Relaxed structures: P63/mmc Ta3AlC2(0001) on Pm-3m YMg(111)

3 cells of Ta3AlC2(0001) on 1 of YMg(111), with [01-10] along [10-1]; the film is strained by +0.8% and +0.8% in the plane and −0.5% along its normal. The learned potential PET-MAD placed the film on the substrate, for up to three pairs of terminations. DFT then relaxed up to 6 Å on each side of the interface, with the rest of the substrate held and the rest of the film rigid, and the same atoms of each slab alone.

The interface (6 Al, 12 C, 6 Mg, 18 Ta and 6 Y atoms), relaxed in r2SCAN+rVV10:
48
Lattice="5.3775 0 0 -2.6887 4.657 0 0 0 44.8" pbc="T T F"
Mg 0.002 3.099 7.282
Y 2.69 1.545 8.324
Mg 2.691 4.65 9.078
Y 0 3.101 10.325
Mg 2.692 1.552 11.501
Y 0 0 12.506
Mg 0 3.105 13.604
Y 2.695 1.552 14.961
Mg 0.004 0.002 15.477
Y 0.009 3.113 17.355
Mg 2.698 1.561 18.346
Y 0.011 0.01 18.356
Ta -0.892 1.6 20.782
Ta 1.771 3.087 20.776
Ta -0.848 4.653 20.777
C 3.609 0.018 22.003
C 0.907 1.542 22.001
C -1.799 3.123 21.998
Ta 0.009 0.004 23.295
Ta 2.698 1.562 23.323
Ta 0.007 3.11 23.326
C 1.801 0.006 24.628
C -0.887 1.558 24.629
C 1.798 3.113 24.627
Ta 3.592 0.005 25.866
Ta 0.903 1.558 25.866
Ta -1.786 3.11 25.866
Al 0.008 0.003 28.079
Al 2.697 1.555 28.079
Al 0.008 3.108 28.079
Ta 3.593 0.003 30.291
Ta 0.905 1.556 30.291
Ta -1.784 3.108 30.291
C 1.8 0.003 31.544
C -0.889 1.556 31.544
C 1.8 3.108 31.544
Ta 0.007 0.004 32.846
Ta 2.696 1.556 32.846
Ta 0.007 3.108 32.846
C 3.591 0.003 34.15
C 0.902 1.555 34.15
C -1.786 3.108 34.15
Ta 1.797 0.004 35.377
Ta -0.892 1.557 35.377
Ta 1.797 3.109 35.377
Al 0.016 0 37.56
Al 2.705 1.553 37.56
Al 0.016 3.105 37.56

The strained slab of P63/mmc Ta3AlC2(0001) alone (6 Al, 12 C and 18 Ta atoms), relaxed in r2SCAN+rVV10:
36
Lattice="5.3775 0 0 -2.6887 4.657 0 0 0 30.24" pbc="T T F"
Ta 1.798 0.011 6.766
Ta -0.89 1.564 6.766
Ta 1.798 3.116 6.766
C 3.593 0.016 7.94
C 0.905 1.569 7.94
C -1.784 3.121 7.94
Ta 0.009 0.017 9.253
Ta 2.697 1.569 9.253
Ta 0.008 3.121 9.253
C 1.8 0.015 10.581
C -0.889 1.567 10.581
C 1.8 3.119 10.581
Ta 3.594 0.017 11.813
Ta 0.905 1.57 11.813
Ta -1.784 3.122 11.813
Al 0.01 0.015 14.026
Al 2.699 1.567 14.026
Al 0.01 3.12 14.026
Ta 3.595 0.015 16.238
Ta 0.906 1.568 16.238
Ta -1.782 3.12 16.238
C 1.802 0.015 17.491
C -0.887 1.568 17.491
C 1.802 3.12 17.491
Ta 0.009 0.016 18.793
Ta 2.698 1.568 18.793
Ta 0.009 3.12 18.793
C 3.593 0.015 20.097
C 0.904 1.567 20.097
C -1.784 3.12 20.097
Ta 1.799 0.016 21.324
Ta -0.89 1.569 21.324
Ta 1.799 3.121 21.324
Al 0.018 0.012 23.506
Al 2.707 1.565 23.506
Al 0.018 3.117 23.506

The interface (6 Al, 12 C, 6 Mg, 18 Ta and 6 Y atoms), relaxed in r2SCAN+rVV10:
48
Lattice="5.3775 0 0 -2.6887 4.657 0 0 0 44.8" pbc="T T F"
Y 2.685 4.651 7.179
Mg -0.001 3.101 8.152
Y 2.688 1.547 9.178
Mg 2.688 4.655 10.341
Y -0.004 3.103 11.43
Mg 2.689 1.552 12.507
Y 0 0 13.604
Mg -0.011 3.11 14.599
Y 2.688 1.552 15.681
Y 0.005 3.112 18.033
Mg 0.006 0.005 18.198
Mg 2.691 1.56 18.673
Ta 1.773 0 20.879
Ta -0.869 1.538 20.876
Ta 1.803 3.142 20.878
C 3.58 0.011 22.097
C 0.91 1.567 22.093
C -1.784 3.099 22.09
Ta 0.007 0.005 23.418
Ta 2.693 1.56 23.403
Ta 0.005 3.109 23.395
C 1.797 0.006 24.719
C -0.891 1.555 24.717
C 1.796 3.111 24.719
Ta 3.588 0.004 25.958
Ta 0.899 1.556 25.958
Ta -1.79 3.109 25.958
Al 0.005 0.002 28.17
Al 2.693 1.554 28.17
Al 0.005 3.106 28.17
Ta 3.59 0.002 30.382
Ta 0.901 1.554 30.382
Ta -1.788 3.107 30.382
C 1.796 0.002 31.636
C -0.893 1.554 31.636
C 1.796 3.107 31.636
Ta 0.004 0.002 32.938
Ta 2.692 1.555 32.938
Ta 0.004 3.107 32.938
C 3.588 0.002 34.241
C 0.899 1.554 34.241
C -1.79 3.106 34.241
Ta 1.794 0.003 35.468
Ta -0.895 1.555 35.468
Ta 1.793 3.108 35.468
Al 2.701 1.551 37.651
Al 0.012 3.104 37.651
Al -2.677 4.656 37.651

The interface (6 Al, 12 C, 6 Mg, 18 Ta and 6 Y atoms), relaxed in r2SCAN+rVV10:
48
Lattice="5.3775 0 0 -2.6887 4.657 0 0 0 43.2" pbc="T T F"
Mg 0.002 3.099 6.743
Y 2.69 1.545 7.785
Mg 2.691 4.65 8.538
Y 0 3.101 9.785
Mg 2.692 1.552 10.962
Y 0 0 11.967
Mg 0 3.105 13.065
Y 2.697 1.554 14.231
Mg 0.005 0.007 15.146
Y 0.009 3.115 16.617
Mg 2.696 1.566 17.342
Y 0.01 0.013 18.212
Al 2.668 0 19.802
Al -1.306 2.32 19.802
Al 1.359 2.378 19.803
Ta 0.006 0.014 21.83
Ta 2.696 1.567 22.08
Ta 0.007 3.119 22.085
C 3.623 0.018 23.268
C 0.89 1.54 23.265
C -1.802 3.146 23.268
Ta 1.791 0.016 24.57
Ta -0.884 1.561 24.57
Ta 1.806 3.13 24.569
C 0.009 0.019 25.875
C 2.698 1.571 25.875
C 0.009 3.123 25.875
Ta 3.595 0.019 27.127
Ta 0.906 1.571 27.127
Ta -1.783 3.124 27.127
Al 1.806 0.019 29.336
Al -0.883 1.571 29.336
Al 1.806 3.123 29.336
Ta 3.594 0.019 31.546
Ta 0.905 1.572 31.546
Ta -1.784 3.124 31.546
C 0.012 0.019 32.787
C 2.701 1.571 32.787
C 0.012 3.123 32.787
Ta 1.808 0.022 34.1
Ta -0.881 1.574 34.1
Ta 1.808 3.126 34.1
C 3.596 0.022 35.401
C 0.907 1.575 35.401
C -1.782 3.127 35.401
Ta 0.01 0.022 36.626
Ta 2.698 1.575 36.626
Ta 0.01 3.127 36.626

The strained slab of P63/mmc Ta3AlC2(0001) alone (6 Al, 12 C and 18 Ta atoms), relaxed in r2SCAN+rVV10:
36
Lattice="5.3775 0 0 -2.6887 4.657 0 0 0 30.24" pbc="T T F"
Al 1.812 0.029 6.686
Al -0.877 1.581 6.686
Al 1.812 3.134 6.686
Ta 0.019 0.03 8.885
Ta 2.707 1.582 8.885
Ta 0.019 3.135 8.885
C 3.603 0.029 10.141
C 0.914 1.582 10.141
C -1.774 3.134 10.141
Ta 1.81 0.03 11.454
Ta -0.878 1.582 11.454
Ta 1.81 3.134 11.454
C 0.02 0.032 12.75
C 2.708 1.585 12.75
C 0.02 3.137 12.75
Ta 3.605 0.033 14.002
Ta 0.916 1.585 14.002
Ta -1.773 3.137 14.002
Al 1.816 0.032 16.211
Al -0.872 1.585 16.211
Al 1.816 3.137 16.211
Ta 3.604 0.033 18.421
Ta 0.916 1.585 18.421
Ta -1.773 3.138 18.421
C 0.022 0.032 19.662
C 2.711 1.585 19.662
C 0.022 3.137 19.662
Ta 1.818 0.035 20.975
Ta -0.87 1.588 20.975
Ta 1.818 3.14 20.975
C 3.606 0.036 22.276
C 0.917 1.589 22.276
C -1.771 3.141 22.276
Ta 0.02 0.036 23.501
Ta 2.709 1.588 23.501
Ta 0.02 3.141 23.501
